Relaxed structures: Al0.125Ga0.875As/In0.25Ga0.75As0.9375P0.0625 on In0.25Ga0.75As0.9375P0.0625(001)

Each layer is strained to the substrate's lattice, and an alloy is one quasirandom cell.

Bulk Al0.125Ga0.875As, strained in its (001) plane (Al0.125Ga0.875As), relaxed in r2SCAN+rVV10:
{"group": "C2", "cell": {"a": 11.494, "b": 11.494, "c": 11.134, "beta": 90.0}, "sites": [["Al", "4c", 0.125, 0.8748, 0.875], ["As", "2a", 0, 0.25, 0], ["As", "2a", 0, 0.7501, 0], ["As", "2b", 0, 0.2502, 0.5], ["As", "2b", 0, 0.75, 0.5], ["As", "4c", 0.0001, 0.9999, 0.7502], ["As", "4c", 0.0001, 0.4999, 0.2501], ["As", "4c", 0.2499, 0.9999, 0.9998], ["As", "4c", 0.2499, 0.4999, 0.4998], ["As", "4c", 0.25, 0.2501, 0.25], ["As", "4c", 0.25, 0.25, 0.75], ["Ga", "4c", 0.1248, 0.1251, 0.6249], ["Ga", "4c", 0.1249, 0.3748, 0.3751], ["Ga", "4c", 0.1249, 0.3752, 0.8749], ["Ga", "4c", 0.1249, 0.6249, 0.1249], ["Ga", "4c", 0.1251, 0.8752, 0.3751], ["Ga", "4c", 0.1251, 0.1251, 0.1253], ["Ga", "4c", 0.1252, 0.6249, 0.6249]]}

Bulk In0.25Ga0.75As0.9375P0.0625, strained in its (001) plane (15 As, 12 Ga, 4 In and 1 P atoms), relaxed in r2SCAN+rVV10:
32
Lattice="8.1275 0 0 0 8.1275 0 0 0 11.4943" pbc="T T T"
In 8.114 4.086 0.738
Ga 4.087 4.078 0.75
Ga 4.123 8.107 0.798
In 8.071 8.104 0.778
As 2.137 4.065 2.214
As 5.997 4.077 2.241
As 2.12 8.126 2.238
P 6.004 8.115 2.262
Ga 2.08 2.046 3.619
Ga 6.044 2.003 3.585
Ga 2.083 6.082 3.617
Ga 6.047 6.127 3.581
As 8.118 2.114 4.934
As 8.108 6.018 4.91
As 4.088 6.103 5.042
As 4.071 2.024 5.066
Ga 4.084 4.079 6.432
Ga 8.098 4.082 6.415
Ga 4.082 8.111 6.446
In 8.106 8.116 6.443
As 2.039 4.151 7.788
As 6.076 4.064 7.875
As 2.137 8.035 7.877
As 5.986 0.004 7.962
In 2.086 2.046 9.326
Ga 6.034 2.051 9.322
Ga 2.09 6.079 9.313
Ga 6.049 6.08 9.315
As 0.004 6.106 10.608
As 8.024 2.021 10.696
As 4.075 6.087 10.815
As 4.16 2.032 10.903

A superlattice of the two layers (4 Al, 46 As, 38 Ga, 6 In and 2 P atoms), relaxed in r2SCAN:
96
Lattice="8.1275 0 0 0 8.1275 0 0 0 33.9411" pbc="T T T"
Ga 8.12 4.062 0.641
Al 0.002 0 0.67
Ga 4.059 0.001 0.717
Ga 4.071 4.062 0.7
As 2.018 0.003 2.083
As 6.109 0.002 2.079
As 2.019 4.061 2.062
As 6.11 4.061 2.076
Ga 2.026 2.037 3.473
Al 6.1 2.032 3.47
Ga 2.026 6.091 3.466
Ga 6.102 6.094 3.467
As 4.064 2.035 4.855
As 8.125 2.033 4.863
As 0.001 6.095 4.863
As 4.063 6.093 4.854
Ga 0.002 0.001 6.253
Ga 4.062 0 6.252
Ga 0.001 4.064 6.253
Ga 4.063 4.064 6.252
As 2.029 0 7.645
As 6.098 0.001 7.645
As 2.03 4.066 7.642
As 6.097 4.065 7.642
Ga 2.027 2.036 9.034
Ga 6.102 2.037 9.036
Ga 2.028 6.093 9.034
Ga 6.103 6.093 9.036
As 0.003 2.035 10.446
As 4.063 2.036 10.413
As 0.004 6.095 10.444
As 4.063 6.094 10.411
Ga 4.066 0 11.793
Ga 0.005 4.067 11.849
Ga 4.063 4.067 11.803
Al 0 8.126 11.837
As 2.057 0 13.202
As 6.074 0.003 13.203
As 2.061 4.066 13.233
As 6.071 4.063 13.217
Ga 2.081 2.017 14.616
Al 6.058 2.026 14.603
Ga 2.078 6.112 14.617
Ga 6.058 6.101 14.601
As 8.125 2.018 15.896
As 8.125 6.111 15.908
As 4.076 2.012 16.077
As 4.075 6.115 16.083
Ga 4.102 0.003 17.543
In 8.085 0.005 17.528
In 0.003 4.06 17.479
Ga 4.066 4.06 17.456
As 5.986 4.054 18.947
As 2.119 0.004 18.999
P 5.998 0.011 18.987
As 2.144 4.062 18.959
Ga 6.038 2.005 20.33
Ga 6.041 6.124 20.286
Ga 2.082 2.05 20.369
Ga 2.083 6.08 20.357
As 8.098 6.017 21.635
As 8.114 2.115 21.674
As 4.071 2.025 21.814
As 4.093 6.102 21.772
Ga 8.093 4.086 23.149
Ga 4.085 4.083 23.171
Ga 4.084 8.108 23.185
In 8.102 8.112 23.179
As 2.037 4.152 24.522
As 6.076 4.065 24.613
As 2.137 8.034 24.616
As 5.986 0.002 24.704
In 2.087 2.049 26.067
Ga 6.033 2.053 26.062
Ga 2.09 6.076 26.051
Ga 6.047 6.076 26.054
As 0.002 6.101 27.342
As 8.022 2.024 27.435
As 4.162 2.04 27.649
As 4.075 6.077 27.556
Ga 4.091 4.081 29.011
In 8.111 4.089 28.973
Ga 4.127 8.103 29.021
In 8.069 8.099 29.001
As 2.123 8.122 30.447
As 2.121 4.066 30.462
As 6.013 4.084 30.506
P 6.002 8.105 30.488
Ga 2.065 2.027 31.839
Ga 6.059 1.982 31.815
Ga 2.066 6.098 31.848
Ga 6.059 6.144 31.85
As 8.121 2.014 33.189
As 0 6.112 33.203
As 4.068 2.022 33.261
As 4.061 6.105 33.277
